Relaxed crystal structures

Li5Cr2V3O10 (P-1), relaxed in r2SCAN+U:
{"group": "P-1", "cell": {"a": 5.064, "b": 5.053, "c": 7.731, "alpha": 71.2, "beta": 71.16, "gamma": 80.18}, "sites": [["Li", "1a", 0, 0, 0], ["Li", "2i", 0.4847, 0.8804, 0.7293], ["Li", "2i", 0.4997, 0.2848, 0.9178], ["Cr", "2i", 0.0059, 0.4029, 0.19], ["V", "1h", 0.5, 0.5, 0.5], ["V", "2i", 0.0038, 0.8107, 0.39], ["O", "2i", 0.2314, 0.0507, 0.1635], ["O", "2i", 0.2307, 0.636, 0.9537], ["O", "2i", 0.2383, 0.8287, 0.556], ["O", "2i", 0.2359, 0.4442, 0.357], ["O", "2i", 0.2477, 0.2639, 0.7337]]}

YAgCr2O8 (I-4), relaxed in r2SCAN+U:
{"group": "I-4", "cell": {"a": 5.025, "c": 11.406}, "sites": [["Ag", "2a", 0, 0, 0], ["Y", "2c", 0, 0.5, 0.25], ["Cr", "2b", 0, 0, 0.5], ["Cr", "2d", 0, 0.5, 0.75], ["O", "8g", 0.1201, 0.2426, 0.4178], ["O", "8g", 0.1364, 0.7453, 0.8254]]}

YAgCr2O8 (I-4m2), relaxed in r2SCAN+U:
{"group": "I-4m2", "cell": {"a": 7.142, "c": 6.283}, "sites": [["Ag", "2a", 0, 0, 0], ["Y", "2c", 0, 0.5, 0.25], ["Cr", "2b", 0, 0, 0.5], ["Cr", "2d", 0, 0.5, 0.75], ["O", "8i", 0.1884, 0, 0.6497], ["O", "8i", 0.322, 0, 0.0827]]}
